Relaxed crystal structures

GdCuGe (P63/mmc), relaxed in r2SCAN:
{"group": "P6_3/mmc", "cell": {"a": 4.203, "c": 7.683}, "sites": [["Gd", "2a", 0, 0, 0], ["Cu", "2c", "1/3", "2/3", 0.25], ["Ge", "2d", "1/3", "2/3", 0.75]]}

LuCuGe (P63mc), relaxed in r2SCAN:
{"group": "P6_3mc", "cell": {"a": 4.198, "c": 6.933}, "sites": [["Lu", "2a", 0, 0, 0], ["Cu", "2b", "1/3", "2/3", 0.2029], ["Ge", "2b", "1/3", "2/3", 0.779]]}

LaCuGe (P63/mmc), relaxed in r2SCAN:
{"group": "P6_3/mmc", "cell": {"a": 4.309, "c": 8.219}, "sites": [["La", "2a", 0, 0, 0], ["Cu", "2c", "1/3", "2/3", 0.25], ["Ge", "2d", "1/3", "2/3", 0.75]]}

CeCuGe (P63/mmc), relaxed in r2SCAN:
{"group": "P6_3/mmc", "cell": {"a": 4.264, "c": 8.068}, "sites": [["Ce", "2a", 0, 0, 0], ["Cu", "2c", "1/3", "2/3", 0.25], ["Ge", "2d", "1/3", "2/3", 0.75]]}

YCuGe (P63mc), relaxed in PBE:
{"group": "P6_3mc", "cell": {"a": 4.248, "c": 7.377}, "sites": [["Y", "2a", 0, 0, 0], ["Cu", "2b", "1/3", "2/3", 0.2286], ["Ge", "2b", "1/3", "2/3", 0.7683]]}
